Relaxed structures: P-31m CdAs2O6(10-10) on Pnma Mg2SiO4(010)

2 cells of CdAs2O6(10-10) on 1 of Mg2SiO4(010), with [1-210] along [001]; the film is strained by +3.7% and −2.2% in the plane and +0.3% along its normal. The learned potential PET-MAD placed the film on the substrate, for up to three pairs of terminations. DFT then relaxed up to 6 Å on each side of the interface, with the rest of the substrate held and the rest of the film rigid, and the same atoms of each slab alone.

The interface (20 As, 10 Cd, 28 Mg, 116 O and 14 Si atoms), relaxed in r2SCAN+rVV10:
188
Lattice="4.7394 0 0 0 10.1157 0 0 0 56" pbc="T T F"
O 1.062 3.768 6.989
Mg 2.086 5.651 7.136
O 1.823 7.704 7.294
O 1.594 0.414 8.096
Si 0.249 4.173 8.316
O 3.362 4.26 8.252
Si 2.214 9.009 8.25
Mg 2.242 2.263 8.385
O 3.809 9.069 8.377
O 0.855 5.669 8.621
Mg 0.11 7.458 8.711
Mg 0.117 0.087 9.629
O 0.948 3.333 9.562
O 1.416 8.575 9.683
Mg 2.311 5 9.909
O 3.425 1.701 9.997
O 3.618 6.706 10.093
Si 2.749 0.947 11.296
O 1.131 0.96 11.282
Mg 0.035 2.769 11.332
O 3.674 4.487 11.334
Mg 2.36 7.91 11.322
O 3.479 9.595 11.313
O 1.244 5.959 11.364
Si 4.374 5.991 11.35
O 3.432 1.654 12.63
O 3.677 6.712 12.63
Mg 0 0 12.817
Mg 2.37 5.058 12.817
O 1.063 3.404 13.004
O 1.307 8.461 13.004
O 1.316 0.549 14.302
Mg 2.41 2.262 14.302
Si 0.347 4.107 14.302
O 3.471 4.131 14.302
O 1.053 5.607 14.302
Mg 4.699 7.32 14.302
Si 2.022 9.165 14.302
O 3.638 9.189 14.302
O 1.063 3.404 15.6
O 1.307 8.461 15.6
Mg 0 0 15.787
Mg 2.37 5.058 15.787
O 3.432 1.654 15.974
O 3.677 6.712 15.974
O 1.101 0.926 17.273
Si 2.717 0.951 17.273
Mg 0.041 2.796 17.273
O 3.686 4.509 17.273
O 1.268 5.984 17.273
Si 4.392 6.009 17.273
Mg 2.329 7.854 17.273
O 3.423 9.567 17.273
O 3.432 1.654 18.571
O 3.677 6.712 18.571
Mg 0 0 18.758
Mg 2.37 5.058 18.758
O 1.063 3.404 18.945
O 1.307 8.461 18.945
O 1.316 0.549 20.243
Mg 2.41 2.262 20.243
Si 0.347 4.107 20.243
O 3.471 4.131 20.243
O 1.053 5.607 20.243
Mg 4.699 7.32 20.243
Si 2.022 9.165 20.243
O 3.638 9.189 20.243
O 1.063 3.404 21.541
O 1.307 8.461 21.541
Mg 0 0 21.728
Mg 2.37 5.058 21.728
O 3.432 1.654 21.915
O 3.677 6.712 21.915
O 1.11 0.938 23.237
Si 2.724 0.95 23.219
Mg 0.047 2.782 23.213
O 3.689 4.502 23.212
O 1.257 5.98 23.222
Si 4.383 6.005 23.204
Mg 2.321 7.888 23.241
O 3.437 9.578 23.243
O 3.439 1.686 24.499
O 3.662 6.702 24.499
Mg 2.353 5.039 24.678
Mg 4.729 0.07 24.826
O 1.297 8.508 24.91
O 1.059 3.37 24.952
Mg 4.731 7.377 26.061
Mg 2.447 2.221 26.172
Si 0.314 4.124 26.189
O 3.445 4.174 26.16
O 1.064 5.587 26.183
O 3.605 9.153 26.241
O 1.372 0.569 26.279
Si 1.991 9.172 26.265
O 1.268 8.366 27.488
O 0.883 3.398 27.58
Mg 2.482 5.223 27.638
O 3.718 1.7 27.684
O 3.809 6.779 27.787
Cd 4.606 9.921 28.291
As 4.372 2.782 28.88
O 3.298 4.05 28.958
O 1.434 5.964 29.049
As 0.083 6.887 29.11
O 0.303 8.364 30.017
O 4.108 1.416 30.109
O 0.718 3.3 30.218
O 3.965 6.274 30.495
Cd 2.204 4.826 30.838
As 0.041 2.257 31.625
As 4.55 7.497 31.759
O 1.491 1.282 31.867
O 3.32 3.319 31.876
O 1.325 6.513 31.91
O 3.109 8.495 31.863
O 0.915 3.426 32.82
O 3.853 1.301 32.92
O 0.747 8.552 32.908
O 3.717 6.44 32.982
As 2.357 2.324 33.086
As 2.24 7.521 33.122
O 1.677 1.38 34.5
O 2.898 3.438 34.495
Cd 4.651 4.939 34.491
O 1.677 6.437 34.5
O 2.898 8.496 34.495
Cd 4.651 9.997 34.491
As 2.284 2.413 35.887
As 2.284 7.471 35.887
O 3.766 1.372 36.07
O 0.793 3.442 36.063
O 3.766 6.43 36.07
O 0.793 8.499 36.063
O 1.401 1.37 37.116
O 3.162 3.442 37.124
O 1.401 6.428 37.116
O 3.162 8.5 37.124
As 4.653 2.41 37.306
As 4.653 7.468 37.306
O 4.047 1.38 38.706
O 0.529 3.438 38.701
Cd 2.282 4.939 38.697
O 4.047 6.437 38.706
O 0.529 8.496 38.701
Cd 2.282 9.997 38.697
As 4.654 2.413 40.094
As 4.654 7.471 40.094
O 1.397 1.372 40.277
O 3.162 3.442 40.269
O 1.397 6.43 40.277
O 3.162 8.499 40.269
O 3.771 1.37 41.322
O 0.793 3.442 41.33
O 3.771 6.428 41.322
O 0.793 8.5 41.33
As 2.284 2.41 41.513
As 2.284 7.468 41.513
O 1.677 1.38 42.913
O 2.898 3.438 42.908
Cd 4.651 4.939 42.903
O 1.677 6.437 42.913
O 2.898 8.496 42.908
Cd 4.651 9.997 42.903
As 2.288 2.411 44.302
As 2.288 7.469 44.302
O 0.799 3.441 44.448
O 0.799 8.498 44.448
O 3.776 1.378 44.451
O 3.776 6.436 44.451
O 1.398 1.368 45.541
O 3.18 3.453 45.539
O 1.398 6.426 45.541
O 3.18 8.511 45.539
As 4.659 2.411 45.667
As 4.659 7.469 45.667
O 3.95 1.411 47.07
O 0.628 3.41 47.07
O 3.95 6.469 47.07
O 0.628 8.468 47.07
Cd 2.29 4.936 47.362
Cd 2.29 9.994 47.362
As 4.663 2.408 48.399
As 4.663 7.466 48.399
O 1.071 1.391 48.998
O 3.519 3.424 49.008
O 1.071 6.449 48.998
O 3.519 8.482 49.008

The strained slab of P-31m CdAs2O6(10-10) alone (20 As, 10 Cd and 60 O atoms), relaxed in r2SCAN+rVV10:
90
Lattice="4.7394 0 0 0 10.1157 0 0 0 34.56" pbc="T T F"
O 3.881 2.731 6.742
O 3.882 7.789 6.741
O 1.369 0.934 7.499
O 1.371 5.992 7.499
As 0.11 1.969 7.768
As 0.111 7.026 7.767
O 0.587 3.182 9.082
O 0.586 8.24 9.081
O 3.993 1.177 9.187
Cd 2.176 4.825 9.175
O 3.994 6.235 9.186
Cd 2.175 9.883 9.175
As 4.629 2.279 10.511
As 4.629 7.337 10.511
O 3.149 3.329 10.652
O 3.148 8.387 10.652
O 1.368 1.249 10.758
O 1.368 6.307 10.757
O 0.773 3.365 11.719
O 0.773 8.423 11.719
O 3.744 1.308 11.787
O 3.744 6.367 11.787
As 2.253 2.332 11.935
As 2.253 7.39 11.935
O 1.644 1.316 13.328
O 2.866 3.375 13.322
Cd 4.619 4.876 13.318
O 1.644 6.374 13.328
O 2.866 8.433 13.322
Cd 4.619 9.934 13.318
As 2.252 2.35 14.715
As 2.252 7.407 14.715
O 3.733 1.309 14.898
O 0.76 3.378 14.89
O 3.733 6.367 14.898
O 0.76 8.436 14.89
O 1.368 1.307 15.943
O 1.368 6.365 15.943
O 3.13 3.379 15.952
O 3.13 8.436 15.952
As 4.62 2.346 16.134
As 4.62 7.404 16.134
O 4.014 1.316 17.534
O 0.496 3.375 17.529
Cd 2.249 4.876 17.525
O 4.014 6.374 17.534
O 0.496 8.433 17.529
Cd 2.249 9.934 17.525
As 4.621 2.35 18.921
As 4.621 7.407 18.921
O 1.364 1.309 19.104
O 3.129 3.378 19.097
O 1.364 6.367 19.104
O 3.129 8.436 19.097
O 3.738 1.307 20.15
O 3.738 6.365 20.15
O 0.76 3.379 20.158
O 0.76 8.436 20.158
As 2.251 2.346 20.34
As 2.251 7.404 20.34
O 1.644 1.316 21.74
O 2.866 3.375 21.735
Cd 4.619 4.876 21.731
O 1.644 6.374 21.74
O 2.866 8.433 21.735
Cd 4.619 9.934 21.731
As 2.256 2.347 23.13
As 2.256 7.405 23.13
O 3.743 1.315 23.279
O 0.766 3.377 23.276
O 3.743 6.373 23.279
O 0.766 8.435 23.276
O 1.365 1.304 24.368
O 3.147 3.39 24.367
O 1.365 6.362 24.368
O 3.147 8.448 24.367
As 4.627 2.347 24.495
As 4.627 7.405 24.495
O 3.917 1.347 25.898
O 0.596 3.347 25.898
O 3.917 6.405 25.898
O 0.596 8.404 25.898
Cd 2.257 4.873 26.19
Cd 2.257 9.931 26.19
As 4.63 2.345 27.226
As 4.63 7.403 27.226
O 1.038 1.327 27.826
O 3.486 3.36 27.836
O 1.038 6.385 27.826
O 3.486 8.418 27.836
